Relaxed structures: amorphous Sn75In16Zn9 oxide

A learned potential made each cell by melting and quenching, and DFT then relaxed it at 0 K.

A cell of the glass, with its volume free (In6O66Sn27Zn3), relaxed in r2SCAN+rVV10:
102
Lattice="10.7938 0 0 0 10.7938 0 0 0 10.7938" pbc="T T T"
Sn 5.999 7.768 0.029
O 9.977 8.08 0.018
O 1.199 6.529 0.084
O 7.34 9.281 0.111
O 10.267 0.224 0.221
O 0.151 4.042 0.239
O 1.775 9.192 0.274
In 9.825 5.996 0.556
O 8.166 4.55 0.653
Sn 1.982 4.832 0.817
Sn 0.565 1.869 0.889
O 2.36 2.764 0.997
O 5.109 10.772 1
O 4.383 8.189 1.241
Sn 3.333 9.938 1.279
Zn 4.379 2.867 1.399
In 10.743 9.313 1.576
In 7.272 10.587 1.744
O 6.643 6.827 1.837
O 6.316 3.205 1.915
O 1.703 0.386 1.975
O 3.665 4.76 1.978
O 9.996 2.263 2.177
Sn 4.687 6.495 2.321
Sn 7.402 4.907 2.475
O 9.123 6.068 2.557
O 8.875 9.338 2.608
O 1.056 5.003 2.659
O 0.692 7.981 3.016
O 4.327 1.768 3.061
O 7.748 1.093 3.256
O 6.295 9.523 3.369
O 3.346 9.8 3.359
O 5.688 5.241 3.631
O 3.291 6.837 3.616
Sn 10.706 6.266 3.744
Sn 2.535 1.063 3.784
Sn 6.215 2.313 3.832
O 7.924 3.597 3.918
Sn 9.492 1.895 4.027
In 2.723 4.807 4.033
Sn 7.863 8.433 4.124
Zn 2.174 8.302 4.298
O 0.619 1.042 4.562
O 2.6 2.877 4.835
Sn 4.908 9.546 4.847
O 10.283 3.553 4.906
O 6.164 7.536 4.876
O 9.415 7.282 4.952
O 5.81 0.738 5.213
O 1.173 5.902 5.234
O 5.605 3.417 5.439
O 3.281 0.21 5.536
Sn 5.609 5.66 5.655
O 0.899 9.218 5.699
O 8.522 9.642 5.677
O 3.599 8.306 5.848
O 8.398 1.689 5.873
Zn 8.418 3.731 5.865
O 3.62 5.335 5.931
In 0.876 2.683 6.136
O 7.474 5.416 6.225
In 4.451 2.028 6.466
Sn 10.08 8.429 6.535
Sn 7.262 0.189 6.671
O 5.774 9.471 6.74
Sn 1.778 10.578 6.893
Sn 2.027 5.887 7.057
O 0.045 0.893 7.222
O 2.516 1.639 7.405
O 9.329 4.208 7.453
O 8.601 7.713 7.639
O 1.27 4.119 7.714
O 5.419 6.409 7.702
O 0.586 7.167 7.665
Sn 4.372 8.266 7.725
O 4.133 3.503 7.922
O 5.893 1.121 7.966
Sn 8.074 5.752 8.114
O 2.58 9.378 8.259
O 8.253 10.499 8.476
O 3.007 6.874 8.563
O 10.584 9.398 8.611
O 6.851 4.344 8.945
Sn 9.991 0.671 9.036
Sn 10.472 3.893 9.037
Sn 2.879 2.51 9.244
Sn 4.867 4.876 9.165
O 9.719 5.732 9.337
Sn 1.348 8.031 9.441
Sn 8.642 8.676 9.442
O 5.161 9.077 9.418
O 9.077 2.45 9.541
O 0.856 2.042 9.578
O 7.464 7.011 9.694
Sn 5.471 0.366 9.805
O 2.872 4.449 9.839
O 3.503 0.755 9.91
O 5.145 3.011 10.354
Sn 7.237 3.055 10.521
O 7.151 1.086 10.741
O 4.951 6.065 10.729

A cell of the glass, with its volume free (In6O66Sn27Zn3), relaxed in r2SCAN+rVV10:
102
Lattice="10.8939 0 0 0 10.8939 0 0 0 10.8939" pbc="T T T"
Sn 0.677 10.782 0.124
Sn 9.095 1.97 0.436
O 0.48 7.485 0.658
Zn 3.324 1.619 0.797
O 4.432 7.263 0.829
O 2.237 3.23 0.85
O 6.675 3.862 1.039
Sn 4.073 9.223 0.96
Sn 5.699 5.663 1.067
O 8.245 0.231 1.181
O 2.519 10.68 1.166
O 0.07 1.456 1.35
Sn 9.546 8.188 1.326
O 7.31 6.754 1.365
In 2.431 6.588 1.557
O 0.875 5.164 1.703
O 0 9.725 1.839
O 5.318 10.467 2.059
O 4.069 5.103 2.152
O 8.98 2.676 2.348
O 2.845 8.44 2.472
O 3.593 1.979 2.696
O 8.063 8.845 2.73
Sn 2.633 3.761 2.838
O 9.543 6.816 2.834
Sn 7.436 10.708 2.927
Sn 1.591 9.825 3.116
O 6.558 1.71 3.177
Sn 7.391 3.564 3.186
Sn 10.586 1.817 3.341
O 6.34 5.249 3.354
Sn 7.536 6.979 3.393
In 10.853 5.345 3.6
O 0.873 3.396 3.716
O 2.329 5.711 3.722
O 9.258 0.183 3.778
Sn 4.796 0.905 3.794
O 5.517 7.535 3.787
O 1.223 0.669 3.999
O 9.048 4.382 4.248
Sn 4.37 5.829 4.316
O 3.484 10.321 4.442
O 6.224 10.338 4.535
O 4.04 3.85 4.61
O 1.045 9.154 4.952
Sn 4.845 8.924 5.05
O 10.136 2.02 5.348
O 6.996 3.478 5.349
O 0.207 6.605 5.269
O 7.748 6.838 5.399
O 3.538 7.423 5.37
Sn 9.395 0.085 5.768
O 4.868 1.464 5.75
In 1.874 10.88 6.035
Sn 8.856 3.386 6.107
O 7.803 1.115 6.229
Sn 1.699 7.641 6.183
Sn 5.181 3.435 6.273
O 5.259 5.481 6.279
O 9.038 9.133 6.339
Sn 9.475 7.107 6.381
O 9.699 5.092 6.926
O 5.524 9.294 6.892
O 1.98 1.747 7.086
O 2.636 9.207 7.144
O 10.814 0.048 7.198
Sn 6.192 0.458 7.182
O 2.163 6.12 7.537
In 6.621 6.462 7.526
O 0.182 7.802 7.636
Zn 0.605 4.929 7.729
O 3.793 3.788 7.848
O 5.963 2.409 7.909
O 9.496 2.8 7.935
O 4.324 0.266 8.138
O 8.393 7.275 8.113
Sn 0.219 1.703 8.356
O 4.824 7.191 8.453
Sn 4.125 9.143 8.529
O 7.445 10.407 8.487
Sn 3.287 1.943 8.635
In 9.234 9.247 8.573
O 7.212 4.704 8.706
Sn 3.668 5.588 8.794
O 1.254 3.446 8.935
Zn 9.08 4.736 9.069
O 10.769 5.752 9.471
O 1.789 0.937 9.628
Sn 0.984 7.527 9.599
O 0.163 9.377 9.671
Sn 6.188 3.277 9.838
O 10.05 0.833 9.9
O 2.759 8.619 9.96
O 7.41 1.789 10.236
O 4.478 2.135 10.24
O 4.988 4.92 10.167
O 5.187 9.672 10.244
O 2.311 5.876 10.276
In 7.074 10.48 10.504
O 8.551 8.844 10.613
O 9.781 3.711 10.675
Sn 0.816 4.333 10.777

A cell of the glass, with its volume free (In6O66Sn27Zn3), relaxed in r2SCAN+rVV10:
102
Lattice="11.0938 0 0 0 11.0938 0 0 0 11.0938" pbc="T T T"
O 2.756 8.636 0.042
In 0.737 1.145 0.129
O 10.106 4.921 0.087
O 4.536 4.819 0.202
Sn 3.359 6.534 0.185
O 2.792 0.409 0.27
O 8.615 9.681 0.586
O 0.553 10.196 0.591
Sn 0.755 4.139 0.834
Sn 4.677 1.012 0.889
O 5.119 7.731 1.04
Sn 8.308 4.923 1.056
O 6.573 3.693 1.612
O 8.219 6.847 1.571
Sn 2.421 10.017 1.608
O 3.807 2.562 1.743
In 10.06 8.836 1.701
O 0.185 2.397 1.755
O 3.057 6.056 2.089
Sn 4.654 4.401 2.188
O 4.307 10.455 2.185
O 6.344 0.986 2.297
O 8.977 3.759 2.535
Sn 6.583 7.477 2.456
O 0.664 4.756 2.714
O 1.716 0.255 2.993
O 10.587 7.219 2.985
O 1.866 8.657 3.001
Sn 7.504 2.422 3.063
O 5.824 5.774 3.121
Sn 1.392 6.643 3.101
Zn 2.851 1.972 3.431
O 6.696 9.194 3.407
O 10.111 9.814 3.647
Sn 10.754 3.052 3.659
O 9.207 1.519 3.783
O 3.655 3.908 3.78
Sn 5.498 10.768 3.786
O 4.469 1.254 4.421
Sn 1.004 10.131 4.434
O 7.711 7.053 4.483
O 1.4 2.689 4.606
O 6.636 3.243 4.726
O 1.942 6.139 4.902
In 9.749 7.868 4.863
O 6.963 0.538 5.062
O 9.734 3.9 5.122
Sn 8.99 0.083 5.237
In 6.8 5.288 5.151
O 4.953 9.605 5.44
Sn 3.218 4.659 5.511
O 0.621 8.547 5.584
O 10.965 0.12 5.698
In 6.696 8.542 5.695
O 2.416 10.905 5.69
O 4.891 5.727 5.756
O 8.587 9.324 5.94
Sn 5.541 1.953 6.011
Zn 2.286 1.751 6.178
O 10.52 6.452 6.233
O 3.836 3.001 6.433
Sn 1.329 7.032 6.74
Sn 9.797 4.702 6.887
O 3.104 8.04 6.919
O 7.936 5.404 6.968
Sn 3.548 9.957 6.994
O 9.182 0.845 7.147
O 4.506 0.659 7.272
O 2.543 5.427 7.268
O 6.239 7.511 7.403
O 1.039 1.918 7.576
In 4.373 6.482 7.657
Sn 11.081 0.253 7.779
O 6.589 2.04 7.815
O 9.429 3.387 8.316
O 0.15 5.056 8.316
O 1.759 10.354 8.441
O 5.704 4.981 8.541
Sn 7.29 6.366 8.692
O 1.058 7.497 8.723
O 4.725 9.742 8.667
Sn 8.487 1.736 8.825
Zn 0.368 3.167 8.831
Sn 5.642 0.503 8.948
O 10.345 9.69 8.866
O 9.119 7.17 9.073
O 7.593 10.918 9.069
O 10.395 1.178 9.606
O 4.229 7.14 9.628
Sn 10.851 6.316 9.8
Sn 8.601 9.246 9.786
O 6.921 8.128 9.87
Sn 1.022 9.136 9.894
Sn 5.955 3.77 10.113
O 4.892 2.027 10.154
O 7.558 2.559 10.392
Sn 5.116 8.797 10.401
O 1.375 2.979 10.473
O 7.328 5.277 10.464
O 1.537 5.733 10.916
O 5.587 10.695 10.866
O 10.922 7.88 11.05

A cell of the glass, with its volume free (In4O62Sn26Zn4), relaxed in r2SCAN+rVV10:
96
Lattice="10.6536 0 0 0 10.6536 0 0 0 10.6536" pbc="T T T"
O 5.915 3.906 0.069
O 1.042 2.765 0.455
Sn 7.273 1.108 0.835
O 5.21 1.404 0.806
O 3.524 4.096 0.939
O 7.049 8.015 0.932
Sn 3.365 0.294 1.02
Sn 5.095 5.405 1.222
O 1.283 0.119 1.277
O 3.666 6.895 1.31
Sn 1.598 4.418 1.435
Sn 10.425 9.557 1.478
O 9.202 0.539 1.56
O 1.021 7.894 1.594
Zn 9.059 4.007 1.895
O 6.967 5.432 1.939
O 7.677 2.67 2.069
O 3.607 9.34 2.21
Sn 8.123 7.052 2.255
O 2.982 1.729 2.393
O 6.857 10.485 2.415
O 9.649 5.817 2.544
Sn 1.04 1.633 2.727
O 0.221 3.493 2.712
O 9.183 8.724 2.837
Sn 2.646 7.613 2.948
Zn 6.486 3.547 3.192
O 2.033 5.491 3.194
O 4.849 4.756 3.327
In 5.32 9.416 3.405
O 0.022 0.085 3.631
Sn 8.543 10.607 3.569
O 7.213 7.295 4.003
O 4.442 7.516 4.017
O 4.9 0.661 4.304
In 0.089 5.783 4.363
O 1.163 7.686 4.391
O 7.904 1.541 4.624
O 1.62 2.147 4.652
Zn 3.18 4.443 4.677
Sn 5.803 6.01 4.694
O 7.217 4.481 4.758
O 2.524 9.945 4.788
O 6.873 9.601 4.882
O 10.087 4.044 5.326
Sn 0.702 9.445 5.292
O 9.318 9.685 5.428
Sn 3.226 1.005 5.456
O 4.031 2.868 5.532
Sn 6.329 0.713 5.733
O 9.458 6.803 5.757
Sn 7.998 8.197 5.823
Sn 8.354 3.234 5.938
O 1.829 4.742 6.232
O 4.567 5.347 6.204
Sn 0.796 2.883 6.393
O 6.538 6.967 6.418
O 6.569 2.539 6.523
O 9.714 1.838 6.686
O 4.667 0.116 6.872
O 2.161 1.548 7.121
Sn 4.905 3.413 7.204
O 0.673 9.787 7.243
O 7.288 0.036 7.377
In 9.291 6.157 7.714
In 9.383 10.605 7.679
O 8.652 4.176 7.772
Sn 5.325 6.478 7.942
O 8.631 8.429 7.868
O 6.135 4.677 8.149
Sn 2.002 5.219 8.25
O 0.635 3.667 8.337
O 0.534 6.656 8.339
O 3.359 6.821 8.349
Zn 1.695 0.337 8.622
O 3.526 3.946 8.638
O 5.798 8.41 8.614
O 5.327 1.979 8.712
Sn 5.647 10.588 8.667
O 10.502 0.759 9.281
O 7.912 6.308 9.311
Sn 7.552 4.233 9.571
Sn 7.638 8.29 9.719
Sn 10.221 2.664 9.782
O 2.92 1.237 9.943
O 8.116 2.233 9.87
O 2.12 8.802 9.862
O 7.246 10.317 9.975
O 5.248 6.434 10.085
Sn 4.239 2.758 10.225
Sn 0.744 7.433 10.207
Sn 3.915 7.936 10.154
O 4.525 9.818 10.292
O 1.535 5.615 10.46
O 9.7 8.467 10.514
O 9.359 4.366 10.594
